Relaxed structures: K(110) on HfO2(−111) (baddeleyite structure)

The metal film is strained to fit the substrate, and the learned potential PET-MAD placed it. DFT then relaxed the substrate's upper half and the film's two nearest planes, with the rest of the film rigid.

The strained film alone (28 K atoms), relaxed in r2SCAN+rVV10:
28
Lattice="-3.4801 6.5133 0 -16.6262 -6.5133 0 0 0 33.3961" pbc="T T F"
K -9.45 -3.267 16.29
K -17.224 0.276 16.315
K -9.061 1.163 16.313
K -4.82 4.108 16.3
K -17.669 -4.448 16.42
K -13.444 -1.534 16.381
K -5.027 -0.569 16.382
K -7.05 -2.341 20.119
K -19.049 -1.424 20.14
K -14.791 1.408 20.111
K -6.657 2.306 20.11
K -15.191 -3.286 20.183
K -10.938 -0.469 20.153
K -2.798 0.43 20.264
K -17.291 -4.701 24.046
K -13.038 -1.909 24.046
K -4.918 -0.979 24.046
K -16.905 -0.048 24.046
K -8.785 0.882 24.046
K -12.652 2.743 24.046
K -4.532 3.674 24.046
K -15.165 -3.305 27.795
K -7.045 -2.374 27.795
K -19.032 -1.444 27.795
K -10.912 -0.513 27.795
K -2.792 0.417 27.795
K -14.778 1.347 27.795
K -6.659 2.278 27.795

The substrate's slab alone (36 Hf and 72 O atoms), relaxed in r2SCAN+rVV10:
108
Lattice="-3.4801 6.5133 0 -16.6262 -6.5133 0 0 0 33.3961" pbc="T T F"
O -14.924 -4.924 5.5
O -11.701 1.589 5.5
O -4.999 1.589 5.5
O -11.975 -4.071 5.941
O -8.753 2.442 5.941
O -2.051 2.442 5.941
O -13.44 -0.733 6.031
O -6.738 -0.733 6.031
O -3.516 5.781 6.031
Hf -16.68 -5.011 6.378
O -16.533 -2.896 6.38
O -9.831 -2.896 6.38
Hf -13.458 1.502 6.378
Hf -6.756 1.502 6.378
O -6.609 3.618 6.38
Hf -18.523 -2.125 6.647
Hf -11.821 -2.125 6.647
Hf -8.599 4.388 6.647
O -17.16 -0.54 6.684
O -10.458 -0.54 6.684
O -3.756 -0.54 6.684
Hf -13.57 -5 6.936
Hf -15.222 -1.416 6.925
Hf -8.52 -1.416 6.925
Hf -10.348 1.513 6.936
Hf -3.646 1.513 6.936
Hf -5.298 5.097 6.925
O -13.772 -2.853 7.434
O -10.55 3.661 7.434
O -3.848 3.661 7.434
O -15.055 0.548 7.64
O -8.352 0.548 7.64
O -1.65 0.548 7.64
O -15.509 -5.068 7.983
O -12.287 1.445 7.983
O -5.585 1.445 7.983
O -18.288 -2.422 8.615
O -11.586 -2.422 8.615
O -8.364 4.091 8.615
O -15.507 -1.725 8.985
O -8.805 -1.725 8.985
O -5.583 4.788 8.985
O -13.294 -4.787 9.221
O -10.072 1.727 9.221
O -3.37 1.727 9.221
Hf -13.538 -2.6 9.527
Hf -6.836 -2.6 9.527
Hf -3.614 3.913 9.527
O -13.334 -0.571 9.63
O -6.632 -0.571 9.63
O -3.41 5.942 9.63
Hf -15.278 0.314 9.787
Hf -8.576 0.314 9.787
Hf -1.874 0.314 9.787
Hf -15.268 -5.53 9.957
Hf -12.046 0.984 9.957
Hf -5.344 0.984 9.957
O -17.215 -4.62 10.105
O -13.992 1.893 10.105
O -7.29 1.894 10.105
Hf -17.025 -2.583 10.23
Hf -10.323 -2.583 10.23
Hf -7.101 3.93 10.23
O -17.23 -0.429 10.524
O -10.528 -0.429 10.524
O -3.826 -0.429 10.524
O -15.041 -3.482 10.762
O -11.819 3.031 10.762
O -5.117 3.031 10.762
O -12.264 -2.775 11.138
O -9.042 3.738 11.138
O -2.34 3.738 11.138
O -15.032 -0.135 11.766
O -8.329 -0.135 11.766
O -1.627 -0.135 11.766
O -15.483 -5.76 12.1
O -12.261 0.753 12.1
O -5.559 0.753 12.1
O -16.775 -2.35 12.324
O -10.073 -2.35 12.324
O -6.851 4.163 12.324
Hf -15.319 -3.791 12.814
Hf -16.967 -0.207 12.821
Hf -10.265 -0.206 12.821
Hf -3.563 -0.207 12.821
Hf -12.097 2.723 12.814
Hf -5.395 2.723 12.814
O -13.383 -4.667 13.067
Hf -12.022 -3.08 13.105
O -10.161 1.847 13.067
O -3.459 1.847 13.067
Hf -8.8 3.433 13.105
Hf -2.098 3.433 13.105
O -14.011 -2.311 13.366
O -7.309 -2.311 13.366
Hf -13.858 -0.193 13.368
Hf -7.156 -0.193 13.368
O -4.087 4.203 13.366
Hf -3.934 6.32 13.368
O -17.101 -4.479 13.71
O -13.879 2.035 13.71
O -7.177 2.035 13.71
O -18.569 -1.132 13.813
O -11.867 -1.132 13.813
O -5.165 -1.132 13.813
O -15.615 -0.28 14.253
O -8.912 -0.279 14.253
O -2.21 -0.28 14.253

The strained film alone (28 K atoms), relaxed in r2SCAN+rVV10:
28
Lattice="-3.4801 6.5133 0 -16.6262 -6.5133 0 0 0 33.3961" pbc="T T F"
K -17.326 -4.582 16.035
K -13.073 -1.79 16.035
K -4.953 -0.86 16.035
K -16.94 0.071 16.035
K -8.82 1.001 16.035
K -12.687 2.862 16.035
K -4.567 3.793 16.035
K -15.214 -3.185 19.892
K -7.094 -2.255 19.892
K -19.081 -1.324 19.892
K -10.961 -0.394 19.892
K -2.841 0.537 19.892
K -14.828 1.467 19.892
K -6.708 2.397 19.892
K -17.335 -4.587 23.643
K -13.082 -1.796 23.643
K -4.962 -0.865 23.643
K -16.949 0.065 23.643
K -8.829 0.996 23.643
K -12.695 2.857 23.643
K -4.576 3.787 23.643
K -15.209 -3.191 27.392
K -7.089 -2.261 27.392
K -19.075 -1.33 27.392
K -10.955 -0.4 27.392
K -2.836 0.531 27.392
K -14.822 1.461 27.392
K -6.702 2.392 27.392
